Relaxed structures from a DFT study of the CsCl-type RuAl(110) / C11b MoSi2(110) junction

They can include metastable forms and reference structures, such as a clean host or a free molecule. Learned potentials proposed many of the starting structures, and made any amorphous part.

The stack (Al55Mo40Ru55Si80), relaxed in r2SCAN under constraints:
230
Lattice="8.9919 0 0 0.5185 15.5707 0 0 0 33" pbc="T T F"
Al 4.496 0 6.5
Ru 6.972 0.708 6.5
Al 0.456 1.416 6.5
Ru 2.932 2.123 6.5
Al 5.408 2.831 6.5
Ru 7.884 3.539 6.5
Al 1.368 4.247 6.5
Ru 3.843 4.954 6.5
Al 6.319 5.662 6.5
Ru 8.795 6.37 6.5
Al 2.279 7.078 6.5
Ru 4.755 7.785 6.5
Al 7.231 8.493 6.5
Ru 0.715 9.201 6.5
Al 3.191 9.909 6.5
Ru 5.667 10.616 6.5
Al 8.143 11.324 6.5
Ru 1.627 12.032 6.5
Al 4.103 12.74 6.5
Ru 6.579 13.447 6.5
Al 9.055 14.155 6.5
Ru 2.539 14.863 6.5
Ru 0 0 8.603
Al 2.476 0.708 8.603
Ru 4.952 1.416 8.603
Al 7.428 2.123 8.603
Ru 0.912 2.831 8.603
Al 3.388 3.539 8.603
Ru 5.864 4.247 8.603
Al 8.339 4.954 8.603
Ru 1.823 5.662 8.603
Al 4.299 6.37 8.603
Ru 6.775 7.078 8.603
Al 0.259 7.785 8.603
Ru 2.735 8.493 8.603
Al 5.211 9.201 8.603
Ru 7.687 9.909 8.603
Al 1.171 10.616 8.603
Ru 3.647 11.324 8.603
Al 6.123 12.032 8.603
Ru 8.599 12.74 8.603
Al 2.083 13.447 8.603
Ru 4.559 14.155 8.603
Al 7.034 14.863 8.603
Al 4.507 0.002 10.685
Ru 6.976 0.708 10.7
Al 0.467 1.421 10.677
Ru 2.947 2.122 10.717
Al 5.425 2.826 10.683
Ru 7.901 3.54 10.705
Al 1.377 4.265 10.683
Ru 3.848 4.935 10.7
Al 6.317 5.655 10.687
Ru 8.795 6.37 10.712
Al 2.281 7.085 10.687
Ru 4.75 7.805 10.7
Al 7.222 8.475 10.683
Ru 0.697 9.199 10.705
Al 3.174 9.914 10.684
Ru 5.652 10.618 10.717
Al 8.132 11.319 10.677
Ru 1.622 12.032 10.7
Al 4.091 12.738 10.685
Ru 6.569 13.439 10.697
Al 9.054 14.155 10.659
Ru 2.548 14.871 10.697
Al 4.299 6.37 12.743
Al 2.491 0.679 12.849
Ru 4.967 1.421 12.806
Al 7.48 2.083 12.792
Ru 0.977 2.844 12.775
Ru 5.914 4.205 12.802
Al 8.385 4.967 12.822
Ru 1.863 5.677 12.808
Ru 6.735 7.063 12.807
Al 9.206 7.772 12.821
Ru 2.684 8.535 12.802
Ru 7.622 9.896 12.774
Al 1.118 10.657 12.792
Ru 3.632 11.319 12.807
Al 6.108 12.061 12.849
Ru 8.572 12.761 12.753
Al 2.085 13.426 12.802
Ru 4.558 14.155 12.784
Al 7.032 14.885 12.802
Ru 0.545 15.55 12.753
Al 3.438 3.548 12.864
Al 5.161 9.192 12.864
Al 0.543 1.396 14.693
Al 8.056 11.344 14.693
Al 4.147 12.745 14.749
Al 9.055 14.156 14.745
Al 4.97 15.567 14.748
Al 5.483 2.752 14.814
Al 1.442 4.296 14.808
Al 6.447 5.582 14.78
Al 2.151 7.159 14.78
Al 7.156 8.443 14.807
Al 3.117 9.989 14.815
Ru 7.975 3.477 14.921
Ru 0.625 9.262 14.921
Ru 3.97 5.037 15.008
Ru 4.629 7.703 15.005
Ru 7.164 0.7 15.11
Ru 2.938 2.101 15.135
Ru 5.663 10.64 15.135
Ru 1.433 12.039 15.111
Ru 6.595 13.623 15.098
Ru 2.521 14.687 15.096
Ru 8.794 6.37 15.158
Si 7.525 1.976 17.028
Si 1.069 10.761 17.027
Si 0.816 3.103 17.102
Si 5.357 5.776 17.146
Si 3.237 6.961 17.146
Si 7.778 9.636 17.104
Si 1.24 13.514 17.072
Si 7.874 14.795 17.071
Mo 0.736 0.577 17.225
Mo 5.193 0.586 17.237
Si 0.898 5.704 17.198
Si 7.696 7.033 17.198
Mo 3.402 12.152 17.237
Mo 7.859 12.161 17.225
Si 5.597 13.409 17.206
Si 3.516 14.898 17.207
Mo 3.067 4.364 17.289
Mo 7.552 4.484 17.267
Mo 1.041 8.252 17.268
Mo 5.525 8.374 17.287
Si 3.003 1.794 17.423
Si 5.299 3.177 17.39
Si 3.293 9.56 17.391
Si 5.591 10.943 17.424
Si 8.609 1.175 19.421
Si 8.977 11.562 19.421
Si 2.268 12.853 19.418
Mo 9.052 14.154 19.42
Si 2.322 15.449 19.45
Si 6.845 15.455 19.418
Si 4.145 1.167 19.533
Mo 1.898 2.476 19.528
Mo 6.413 2.47 19.514
Si 4.185 3.786 19.543
Si 8.682 3.781 19.469
Si 2.004 5.068 19.494
Si 6.507 5.077 19.498
Mo 4.297 6.369 19.502
Mo 8.793 6.369 19.5
Si 2.087 7.66 19.498
Si 6.589 7.669 19.493
Si 4.408 8.952 19.543
Si 8.904 8.956 19.47
Mo 2.181 10.268 19.515
Mo 6.696 10.262 19.528
Si 4.449 11.57 19.533
Si 6.791 12.859 19.45
Mo 4.556 14.154 19.474
Si 1.146 13.511 21.718
Si 5.652 13.511 21.743
Si 3.46 14.796 21.743
Si 7.965 14.796 21.718
Mo 0.725 0.526 21.753
Mo 5.229 0.522 21.763
Si 3.002 1.827 21.758
Si 7.509 1.823 21.751
Si 0.814 3.121 21.764
Si 5.326 3.117 21.761
Mo 3.106 4.426 21.778
Mo 7.602 4.423 21.77
Si 0.889 5.722 21.752
Si 5.389 5.724 21.759
Si 3.204 7.013 21.759
Si 7.704 7.015 21.752
Mo 0.991 8.314 21.77
Mo 5.487 8.311 21.778
Si 3.267 9.62 21.761
Si 7.778 9.616 21.764
Si 1.084 10.913 21.751
Si 5.591 10.909 21.758
Mo 3.364 12.215 21.764
Mo 7.868 12.21 21.753
Si 4.136 1.173 24.025
Si 8.632 1.173 24.025
Mo 1.918 2.475 24.025
Mo 6.414 2.475 24.025
Si 4.197 3.777 24.025
Si 8.693 3.777 24.025
Si 2.017 5.066 24.025
Si 6.513 5.066 24.025
Mo 4.296 6.368 24.025
Mo 8.792 6.368 24.025
Si 2.079 7.67 24.025
Si 6.575 7.67 24.025
Si 4.395 8.959 24.025
Si 8.891 8.959 24.025
Mo 2.178 10.261 24.025
Mo 6.674 10.261 24.025
Si 4.456 11.563 24.025
Si 8.952 11.563 24.025
Si 2.277 12.851 24.025
Si 6.773 12.851 24.025
Mo 4.555 14.153 24.025
Mo 9.051 14.153 24.025
Si 2.338 15.455 24.025
Si 6.834 15.455 24.025
Mo 0.73 0.529 26.295
Mo 5.226 0.529 26.295
Si 3.008 1.831 26.295
Si 7.504 1.831 26.295
Si 0.829 3.12 26.295
Si 5.325 3.12 26.295
Mo 3.107 4.422 26.295
Mo 7.603 4.422 26.295
Si 0.89 5.724 26.295
Si 5.386 5.724 26.295
Si 3.206 7.012 26.295
Si 7.702 7.012 26.295
Mo 0.989 8.314 26.295
Mo 5.485 8.314 26.295
Si 3.267 9.616 26.295
Si 7.763 9.616 26.295
Si 1.088 10.905 26.295
Si 5.584 10.905 26.295
Mo 3.366 12.207 26.295
Mo 7.862 12.207 26.295
Si 1.149 13.509 26.295
Si 5.645 13.509 26.295
Si 3.466 14.798 26.295
Si 7.961 14.798 26.295

The stack (Al55Mo40Ru55Si80), relaxed in r2SCAN under constraints:
230
Lattice="8.9919 0 0 0.5185 15.5707 0 0 0 33" pbc="T T F"
Al 4.496 0 6.5
Ru 6.972 0.708 6.5
Al 0.456 1.416 6.5
Ru 2.932 2.123 6.5
Al 5.408 2.831 6.5
Ru 7.884 3.539 6.5
Al 1.368 4.247 6.5
Ru 3.843 4.954 6.5
Al 6.319 5.662 6.5
Ru 8.795 6.37 6.5
Al 2.279 7.078 6.5
Ru 4.755 7.785 6.5
Al 7.231 8.493 6.5
Ru 0.715 9.201 6.5
Al 3.191 9.909 6.5
Ru 5.667 10.616 6.5
Al 8.143 11.324 6.5
Ru 1.627 12.032 6.5
Al 4.103 12.74 6.5
Ru 6.579 13.447 6.5
Al 9.055 14.155 6.5
Ru 2.539 14.863 6.5
Ru 0 0 8.603
Al 2.476 0.708 8.603
Ru 4.952 1.416 8.603
Al 7.428 2.123 8.603
Ru 0.912 2.831 8.603
Al 3.388 3.539 8.603
Ru 5.864 4.247 8.603
Al 8.339 4.954 8.603
Ru 1.823 5.662 8.603
Al 4.299 6.37 8.603
Ru 6.775 7.078 8.603
Al 0.259 7.785 8.603
Ru 2.735 8.493 8.603
Al 5.211 9.201 8.603
Ru 7.687 9.909 8.603
Al 1.171 10.616 8.603
Ru 3.647 11.324 8.603
Al 6.123 12.032 8.603
Ru 8.599 12.74 8.603
Al 2.083 13.447 8.603
Ru 4.559 14.155 8.603
Al 7.034 14.863 8.603
Al 4.484 0.018 10.713
Ru 6.945 0.71 10.74
Al 0.446 1.405 10.676
Ru 2.941 2.118 10.713
Al 5.399 2.813 10.705
Ru 7.876 3.53 10.699
Al 1.371 4.25 10.659
Ru 3.852 4.956 10.701
Al 6.335 5.649 10.686
Ru 8.8 6.373 10.699
Al 2.28 7.092 10.69
Ru 4.756 7.746 10.663
Al 7.244 8.49 10.688
Ru 0.724 9.21 10.707
Al 3.202 9.931 10.698
Ru 5.673 10.602 10.676
Al 8.143 11.31 10.687
Ru 1.633 12.03 10.711
Al 4.108 12.74 10.686
Ru 6.577 13.495 10.68
Al 9.061 14.149 10.686
Ru 2.544 14.862 10.72
Al 6.147 12.053 12.61
Ru 0.893 2.867 12.747
Al 5.212 9.119 12.663
Ru 8.91 0.009 12.783
Al 2.432 0.767 12.813
Al 7.41 2.174 12.841
Al 3.398 3.502 12.816
Ru 5.845 4.236 12.794
Al 8.335 4.985 12.798
Ru 1.854 5.648 12.767
Al 4.308 6.358 12.838
Ru 6.788 7.065 12.793
Al 0.305 7.763 12.79
Ru 2.788 8.531 12.791
Al 1.219 10.635 12.822
Ru 8.573 12.708 12.799
Al 2.034 13.461 12.815
Ru 4.952 1.34 12.934
Ru 7.655 9.879 12.884
Ru 3.738 11.364 12.888
Ru 4.525 14.216 12.86
Al 6.987 14.806 12.909
Al 0.4 1.489 14.697
Al 2.381 7.094 14.696
Al 5.43 2.859 14.794
Al 1.354 4.247 14.75
Al 6.252 5.665 14.751
Al 7.383 8.271 14.84
Al 3.145 9.984 14.849
Al 5.701 10.535 14.806
Al 8.341 11.257 14.816
Al 8.918 14.104 14.8
Ru 0.786 9.164 14.945
Al 3.906 12.943 14.856
Ru 2.383 14.981 14.881
Ru 6.418 12.95 14.988
Ru 7.023 0.766 15.109
Ru 2.769 2.14 15.137
Ru 7.886 3.74 15.063
Ru 3.804 4.825 15.11
Ru 9.015 6.371 15.126
Ru 4.831 7.876 15.085
Ru 1.613 12.109 15.143
Ru 5.099 15.446 15.157
Si 0.303 7.734 17.037
Si 0.521 15.421 17.02
Si 2.286 0.972 17.08
Si 2.489 3.723 17.084
Si 9.138 4.978 17.09
Si 7.134 11.586 17.12
Mo 0.124 2.377 17.221
Si 6.856 3.648 17.196
Si 4.771 5.123 17.224
Mo 2.518 6.357 17.233
Mo 6.973 6.373 17.224
Si 2.565 8.903 17.177
Si 2.693 11.479 17.178
Si 0.475 12.826 17.187
Si 4.99 12.777 17.224
Mo 7.216 14.191 17.222
Mo 4.641 2.415 17.266
Mo 4.851 10.165 17.322
Mo 0.346 10.278 17.28
Mo 2.788 14.05 17.269
Si 6.828 1.18 17.402
Si 4.773 7.603 17.393
Si 7.071 8.999 17.362
Si 5.026 15.402 17.45
Si 1.226 1.787 19.426
Si 3.516 3.084 19.436
Si 8.039 3.083 19.449
Mo 1.31 4.378 19.432
Si 8.096 5.681 19.42
Si 1.387 6.97 19.425
Mo 3.42 0.493 19.53
Mo 7.934 0.488 19.521
Si 5.699 1.8 19.534
Mo 5.812 4.387 19.479
Si 3.575 5.674 19.458
Si 5.915 6.969 19.518
Mo 3.661 8.266 19.525
Mo 8.176 8.264 19.503
Si 1.453 9.579 19.474
Si 5.948 9.578 19.523
Si 3.761 10.86 19.492
Si 8.269 10.878 19.483
Mo 1.562 12.168 19.498
Mo 6.059 12.169 19.498
Si 3.843 13.458 19.511
Si 8.338 13.474 19.464
Si 1.662 14.753 19.459
Si 6.179 14.757 19.54
Si 2.393 3.739 21.725
Si 6.898 3.738 21.745
Si 0.219 5.024 21.72
Si 4.709 5.024 21.744
Si 0.28 7.622 21.747
Si 0.473 12.813 21.742
Si 2.324 1.14 21.76
Si 6.838 1.136 21.754
Mo 0.12 2.438 21.757
Mo 4.61 2.44 21.767
Mo 2.489 6.322 21.759
Mo 6.994 6.321 21.763
Si 4.768 7.625 21.756
Si 2.58 8.917 21.76
Si 7.09 8.915 21.754
Mo 0.372 10.22 21.768
Mo 4.87 10.222 21.777
Si 2.651 11.521 21.752
Si 7.153 11.519 21.756
Si 4.966 12.808 21.757
Mo 2.753 14.113 21.773
Mo 7.251 14.109 21.774
Si 0.548 15.413 21.76
Si 5.032 15.416 21.767
Mo 3.423 0.488 24.025
Mo 7.919 0.488 24.025
Si 1.206 1.79 24.025
Si 5.702 1.79 24.025
Si 3.522 3.078 24.025
Si 8.018 3.078 24.025
Mo 1.305 4.38 24.025
Mo 5.801 4.38 24.025
Si 3.583 5.682 24.025
Si 8.079 5.682 24.025
Si 1.404 6.971 24.025
Si 5.9 6.971 24.025
Mo 3.683 8.273 24.025
Mo 8.178 8.273 24.025
Si 1.465 9.575 24.025
Si 5.961 9.575 24.025
Si 3.782 10.864 24.025
Si 8.278 10.864 24.025
Mo 1.564 12.166 24.025
Mo 6.06 12.166 24.025
Si 3.843 13.468 24.025
Si 8.339 13.468 24.025
Si 1.663 14.756 24.025
Si 6.159 14.756 24.025
Si 2.334 1.132 26.296
Si 6.83 1.132 26.296
Mo 0.116 2.434 26.296
Mo 4.612 2.434 26.296
Si 2.395 3.736 26.296
Si 6.891 3.736 26.296
Si 0.215 5.025 26.296
Si 4.711 5.025 26.296
Mo 2.494 6.327 26.296
Mo 6.99 6.327 26.296
Si 0.276 7.629 26.296
Si 4.772 7.629 26.296
Si 2.593 8.917 26.296
Si 7.089 8.917 26.296
Mo 0.375 10.219 26.296
Mo 4.871 10.219 26.296
Si 2.654 11.521 26.296
Si 7.15 11.521 26.296
Si 0.474 12.81 26.296
Si 4.97 12.81 26.296
Mo 2.753 14.112 26.296
Mo 7.249 14.112 26.296
Si 0.536 15.414 26.296
Si 5.032 15.414 26.296

The stack (Al55Mo40Ru55Si80), relaxed in r2SCAN under constraints:
230
Lattice="8.9919 0 0 0.5185 15.5707 0 0 0 33" pbc="T T F"
Al 4.496 0 6.5
Ru 6.972 0.708 6.5
Al 0.456 1.416 6.5
Ru 2.932 2.123 6.5
Al 5.408 2.831 6.5
Ru 7.884 3.539 6.5
Al 1.368 4.247 6.5
Ru 3.843 4.954 6.5
Al 6.319 5.662 6.5
Ru 8.795 6.37 6.5
Al 2.279 7.078 6.5
Ru 4.755 7.785 6.5
Al 7.231 8.493 6.5
Ru 0.715 9.201 6.5
Al 3.191 9.909 6.5
Ru 5.667 10.616 6.5
Al 8.143 11.324 6.5
Ru 1.627 12.032 6.5
Al 4.103 12.74 6.5
Ru 6.579 13.447 6.5
Al 9.055 14.155 6.5
Ru 2.539 14.863 6.5
Ru 0 0 8.603
Al 2.476 0.708 8.603
Ru 4.952 1.416 8.603
Al 7.428 2.123 8.603
Ru 0.912 2.831 8.603
Al 3.388 3.539 8.603
Ru 5.864 4.247 8.603
Al 8.339 4.954 8.603
Ru 1.823 5.662 8.603
Al 4.299 6.37 8.603
Ru 6.775 7.078 8.603
Al 0.259 7.785 8.603
Ru 2.735 8.493 8.603
Al 5.211 9.201 8.603
Ru 7.687 9.909 8.603
Al 1.171 10.616 8.603
Ru 3.647 11.324 8.603
Al 6.123 12.032 8.603
Ru 8.599 12.74 8.603
Al 2.083 13.447 8.603
Ru 4.559 14.155 8.603
Al 7.034 14.863 8.603
Ru 4.752 7.734 10.645
Al 4.478 0.018 10.716
Ru 6.944 0.71 10.741
Al 0.445 1.4 10.681
Ru 2.941 2.116 10.716
Al 5.399 2.814 10.704
Ru 7.878 3.53 10.697
Al 1.373 4.252 10.658
Ru 3.852 4.955 10.699
Al 6.337 5.644 10.681
Ru 8.801 6.373 10.698
Al 2.277 7.094 10.692
Al 7.246 8.487 10.681
Ru 0.726 9.211 10.706
Al 3.204 9.94 10.701
Ru 5.677 10.607 10.671
Al 8.144 11.317 10.69
Ru 1.635 12.032 10.721
Al 4.108 12.738 10.687
Ru 6.572 13.501 10.688
Al 9.059 14.15 10.692
Ru 2.541 14.861 10.729
Al 5.205 9.085 12.598
Al 6.165 12.051 12.613
Ru 0.898 2.871 12.742
Ru 8.894 0.014 12.804
Al 2.427 0.768 12.823
Al 7.412 2.185 12.838
Al 3.402 3.505 12.816
Ru 5.846 4.242 12.791
Al 8.341 4.987 12.795
Ru 1.858 5.65 12.77
Al 4.306 6.36 12.833
Ru 6.79 7.059 12.786
Al 0.311 7.763 12.789
Ru 2.784 8.543 12.791
Al 1.22 10.647 12.826
Ru 8.565 12.711 12.819
Al 2.016 13.474 12.831
Ru 4.952 1.342 12.94
Ru 7.655 9.864 12.875
Ru 3.766 11.382 12.917
Ru 4.505 14.216 12.871
Al 6.975 14.808 12.917
Al 0.401 1.523 14.701
Al 2.389 7.105 14.692
Al 5.717 10.355 14.706
Al 5.432 2.882 14.793
Al 1.362 4.242 14.75
Al 6.251 5.668 14.755
Al 7.4 8.234 14.842
Al 8.311 11.235 14.824
Al 8.842 14.095 14.83
Ru 0.782 9.178 14.949
Al 3.123 10.004 14.853
Al 3.834 12.971 14.899
Ru 2.343 15.01 14.91
Ru 7.02 0.804 15.112
Ru 2.788 2.142 15.144
Ru 7.895 3.76 15.055
Ru 3.806 4.839 15.117
Ru 9.038 6.381 15.13
Ru 4.826 7.876 15.089
Ru 1.578 12.122 15.146
Ru 6.258 12.687 15.12
Ru 5.168 15.414 15.132
Si 0.325 7.771 17.033
Si 0.525 15.462 16.985
Si 2.286 1.017 17.105
Si 2.505 3.762 17.084
Si 9.158 5.016 17.099
Mo 0.141 2.424 17.222
Si 6.871 3.693 17.195
Si 4.791 5.177 17.218
Mo 2.545 6.407 17.237
Mo 6.99 6.423 17.222
Si 2.59 8.951 17.184
Si 2.696 11.527 17.182
Si 7.185 11.642 17.18
Si 0.482 12.874 17.192
Mo 7.238 14.242 17.245
Mo 4.657 2.459 17.267
Si 7.11 9.049 17.349
Mo 0.378 10.321 17.293
Mo 4.901 10.261 17.267
Si 5.005 12.88 17.252
Mo 2.788 14.096 17.287
Si 6.845 1.223 17.408
Si 4.802 7.668 17.397
Si 5.037 15.452 17.434
Si 1.241 1.835 19.433
Si 3.535 3.134 19.438
Mo 1.33 4.428 19.434
Si 8.115 5.731 19.421
Si 1.408 7.018 19.425
Mo 3.44 0.542 19.529
Mo 7.956 0.544 19.532
Si 5.717 1.851 19.537
Si 8.057 3.133 19.451
Mo 5.831 4.439 19.479
Si 3.597 5.724 19.458
Si 5.936 7.021 19.519
Mo 3.687 8.323 19.519
Mo 8.196 8.315 19.499
Si 1.478 9.628 19.481
Si 5.968 9.635 19.507
Si 3.791 10.915 19.478
Si 8.294 10.928 19.494
Mo 1.584 12.216 19.503
Mo 6.08 12.22 19.508
Si 3.86 13.509 19.52
Si 8.36 13.529 19.474
Si 1.676 14.804 19.466
Si 6.202 14.809 19.53
Si 2.414 3.79 21.728
Si 6.919 3.789 21.747
Si 0.24 5.075 21.721
Si 4.729 5.076 21.745
Si 0.302 7.673 21.749
Si 0.494 12.863 21.748
Si 2.346 1.191 21.762
Si 6.858 1.187 21.755
Mo 0.142 2.491 21.761
Mo 4.63 2.491 21.769
Mo 2.512 6.374 21.758
Mo 7.015 6.373 21.763
Si 4.79 7.677 21.757
Si 2.603 8.969 21.762
Si 7.111 8.966 21.753
Mo 0.394 10.27 21.772
Mo 4.892 10.271 21.775
Si 2.674 11.571 21.753
Si 7.175 11.57 21.76
Si 4.988 12.86 21.762
Mo 2.773 14.164 21.777
Mo 7.272 14.16 21.778
Si 0.568 15.465 21.764
Si 5.053 15.466 21.768
Mo 3.444 0.539 24.027
Mo 7.94 0.539 24.027
Si 1.227 1.841 24.027
Si 5.723 1.841 24.027
Si 3.543 3.129 24.027
Si 8.039 3.129 24.027
Mo 1.326 4.431 24.027
Mo 5.822 4.431 24.027
Si 3.605 5.734 24.027
Si 8.101 5.734 24.027
Si 1.425 7.022 24.027
Si 5.921 7.022 24.027
Mo 3.704 8.324 24.027
Mo 8.2 8.324 24.027
Si 1.486 9.626 24.027
Si 5.982 9.626 24.027
Si 3.803 10.915 24.027
Si 8.299 10.915 24.027
Mo 1.585 12.217 24.027
Mo 6.081 12.217 24.027
Si 3.864 13.519 24.027
Si 8.36 13.519 24.027
Si 1.684 14.807 24.027
Si 6.18 14.807 24.027
Si 2.355 1.183 26.297
Si 6.851 1.183 26.297
Mo 0.137 2.485 26.297
Mo 4.633 2.485 26.297
Si 2.416 3.787 26.297
Si 6.912 3.787 26.297
Si 0.236 5.076 26.297
Si 4.732 5.076 26.297
Mo 2.515 6.378 26.297
Mo 7.011 6.378 26.297
Si 0.297 7.68 26.297
Si 4.793 7.68 26.297
Si 2.614 8.968 26.297
Si 7.11 8.968 26.297
Mo 0.396 10.271 26.297
Mo 4.892 10.271 26.297
Si 2.675 11.573 26.297
Si 7.171 11.573 26.297
Si 0.496 12.861 26.297
Si 4.992 12.861 26.297
Mo 2.774 14.163 26.297
Mo 7.27 14.163 26.297
Si 0.557 15.465 26.297
Si 5.053 15.465 26.297

The stack (Al55Mo39Ru55Si78), relaxed in r2SCAN under constraints:
227
Lattice="8.9919 0 0 0.5185 15.5707 0 0 0 33" pbc="T T F"
Al 4.496 0 6.5
Ru 6.972 0.708 6.5
Al 0.456 1.416 6.5
Ru 2.932 2.123 6.5
Al 5.408 2.831 6.5
Ru 7.884 3.539 6.5
Al 1.368 4.247 6.5
Ru 3.843 4.954 6.5
Al 6.319 5.662 6.5
Ru 8.795 6.37 6.5
Al 2.279 7.078 6.5
Ru 4.755 7.785 6.5
Al 7.231 8.493 6.5
Ru 0.715 9.201 6.5
Al 3.191 9.909 6.5
Ru 5.667 10.616 6.5
Al 8.143 11.324 6.5
Ru 1.627 12.032 6.5
Al 4.103 12.74 6.5
Ru 6.579 13.447 6.5
Al 9.055 14.155 6.5
Ru 2.539 14.863 6.5
Ru 0 0 8.603
Al 2.476 0.708 8.603
Ru 4.952 1.416 8.603
Al 7.428 2.123 8.603
Ru 0.912 2.831 8.603
Al 3.388 3.539 8.603
Ru 5.864 4.247 8.603
Al 8.339 4.954 8.603
Ru 1.823 5.662 8.603
Al 4.299 6.37 8.603
Ru 6.775 7.078 8.603
Al 0.259 7.785 8.603
Ru 2.735 8.493 8.603
Al 5.211 9.201 8.603
Ru 7.687 9.909 8.603
Al 1.171 10.616 8.603
Ru 3.647 11.324 8.603
Al 6.123 12.032 8.603
Ru 8.599 12.74 8.603
Al 2.083 13.447 8.603
Ru 4.559 14.155 8.603
Al 7.034 14.863 8.603
Ru 6.963 0.693 10.69
Al 0.455 1.432 10.695
Ru 2.924 2.134 10.715
Al 5.399 2.812 10.675
Ru 7.874 3.538 10.695
Al 1.356 4.245 10.706
Ru 3.833 4.948 10.718
Al 6.31 5.655 10.674
Ru 8.788 6.374 10.702
Al 2.269 7.045 10.682
Ru 4.749 7.784 10.687
Al 7.231 8.507 10.665
Ru 0.724 9.197 10.694
Al 3.2 9.921 10.676
Ru 5.674 10.629 10.706
Al 8.155 11.333 10.692
Ru 1.636 12.038 10.69
Al 4.113 12.774 10.679
Ru 6.588 13.433 10.717
Al 9.061 14.153 10.687
Ru 2.545 14.876 10.704
Al 5.011 15.545 10.686
Ru 6.752 7.105 12.742
Ru 2.734 8.468 12.732
Ru 8.986 0.014 12.776
Al 2.462 0.741 12.829
Ru 4.915 1.365 12.773
Al 7.411 2.095 12.774
Ru 0.905 2.845 12.842
Ru 5.834 4.221 12.769
Al 8.31 4.962 12.792
Ru 1.798 5.649 12.848
Al 4.27 6.383 12.823
Al 9.243 7.787 12.834
Al 5.22 9.208 12.795
Ru 7.705 9.902 12.771
Al 1.208 10.631 12.775
Ru 3.701 11.377 12.755
Ru 8.634 12.745 12.833
Al 2.11 13.458 12.782
Al 7.04 14.822 12.809
Al 3.36 3.558 12.872
Al 6.168 12.022 12.874
Ru 4.589 14.145 12.877
Al 6.249 5.671 14.637
Al 3.242 9.932 14.585
Al 5.386 2.724 14.679
Al 0.449 1.383 14.838
Al 2.202 7.129 14.798
Al 7.275 8.489 14.786
Al 8.196 11.279 14.759
Al 9.087 14.209 14.786
Al 1.332 4.268 14.929
Al 4.169 12.696 14.903
Al 4.992 15.546 14.932
Ru 6.911 0.622 14.968
Ru 7.853 3.483 14.999
Ru 8.615 6.332 15.027
Ru 0.823 9.294 14.964
Ru 2.55 14.862 14.978
Ru 4.722 7.868 15.059
Ru 5.726 10.528 15.107
Ru 1.716 12.056 15.08
Ru 2.939 2.187 15.176
Ru 3.846 5.066 15.205
Ru 6.685 13.302 15.373
Si 7.435 1.966 16.793
Si 5.481 4.027 16.777
Si 2.447 0.619 16.858
Si 8.167 4.83 16.939
Si 2.078 13.626 16.871
Si 3.599 7.185 17.05
Si 5.807 8.88 17
Si 6.83 15.054 16.983
Si 3.026 3.853 17.1
Mo 5.969 6.246 17.143
Si 8.172 7.458 17.133
Si 1.355 8.531 17.144
Mo 3.521 9.948 17.093
Si 1.283 11.051 17.136
Si 5.759 11.743 17.105
Si 8.542 12.968 17.053
Mo 5.014 1.767 17.249
Mo 1.403 5.965 17.225
Mo 8.053 9.979 17.164
Mo 9.412 15.543 17.218
Mo 0.816 2.718 17.306
Si 2.627 13.222 19.108
Mo 2.167 0.329 19.334
Si 8.869 1.466 19.347
Si 6.731 2.782 19.291
Mo 4.601 4.123 19.343
Si 6.894 5.446 19.345
Si 4.687 6.719 19.3
Si 4.696 9.323 19.286
Si 6.951 10.625 19.29
Si 2.507 10.657 19.317
Mo 6.579 0.133 19.397
Si 2.319 2.91 19.353
Mo 9.051 4.143 19.406
Si 2.416 5.444 19.386
Si 9.176 6.711 19.362
Mo 2.46 8.02 19.366
Mo 6.936 8.037 19.376
Si 9.192 9.303 19.35
Mo 4.778 11.9 19.431
Mo 9.193 11.868 19.36
Si 7.003 13.177 19.441
Si 4.852 14.443 19.376
Si 9.333 14.405 19.385
Si 4.413 1.431 19.551
Si 1.052 0.88 21.587
Mo 3.334 2.185 21.647
Mo 7.837 2.168 21.632
Si 1.135 3.486 21.622
Si 5.636 3.474 21.595
Si 3.466 4.778 21.616
Si 7.945 4.773 21.633
Mo 1.244 6.071 21.646
Mo 5.734 6.059 21.63
Si 3.531 7.381 21.613
Si 8.012 7.378 21.609
Si 1.339 8.67 21.609
Si 5.827 8.668 21.598
Mo 3.603 9.968 21.634
Mo 8.106 9.966 21.644
Si 1.385 11.267 21.596
Si 5.879 11.256 21.604
Si 8.183 12.537 21.635
Si 3.678 12.56 21.615
Mo 1.482 13.862 21.612
Si 3.746 15.148 21.6
Si 8.263 15.143 21.615
Si 5.565 0.868 21.659
Mo 5.97 13.86 21.666
Mo 2.157 0.231 23.892
Mo 6.653 0.231 23.892
Si 4.435 1.533 23.892
Si 8.931 1.533 23.892
Si 2.256 2.821 23.892
Si 6.752 2.821 23.892
Mo 4.535 4.123 23.892
Mo 9.03 4.123 23.892
Si 2.317 5.425 23.892
Si 6.813 5.425 23.892
Si 4.634 6.714 23.892
Si 9.13 6.714 23.892
Mo 2.416 8.016 23.892
Mo 6.912 8.016 23.892
Si 4.695 9.318 23.892
Si 9.191 9.318 23.892
Si 2.515 10.607 23.892
Si 7.011 10.607 23.892
Mo 4.794 11.909 23.892
Mo 9.29 11.909 23.892
Si 2.576 13.211 23.892
Si 7.072 13.211 23.892
Si 4.893 14.499 23.892
Si 9.389 14.499 23.892
Si 1.067 0.875 26.162
Si 5.563 0.875 26.162
Mo 3.346 2.177 26.162
Mo 7.842 2.177 26.162
Si 1.128 3.479 26.162
Si 5.624 3.479 26.162
Si 3.445 4.767 26.162
Si 7.941 4.767 26.162
Mo 1.227 6.07 26.162
Mo 5.723 6.07 26.162
Si 3.506 7.372 26.162
Si 8.002 7.372 26.162
Si 1.326 8.66 26.162
Si 5.822 8.66 26.162
Mo 3.605 9.962 26.162
Mo 8.101 9.962 26.162
Si 1.388 11.264 26.162
Si 5.884 11.264 26.162
Si 3.704 12.553 26.162
Si 8.2 12.553 26.162
Mo 1.487 13.855 26.162
Mo 5.983 13.855 26.162
Si 3.765 15.157 26.162
Si 8.261 15.157 26.162
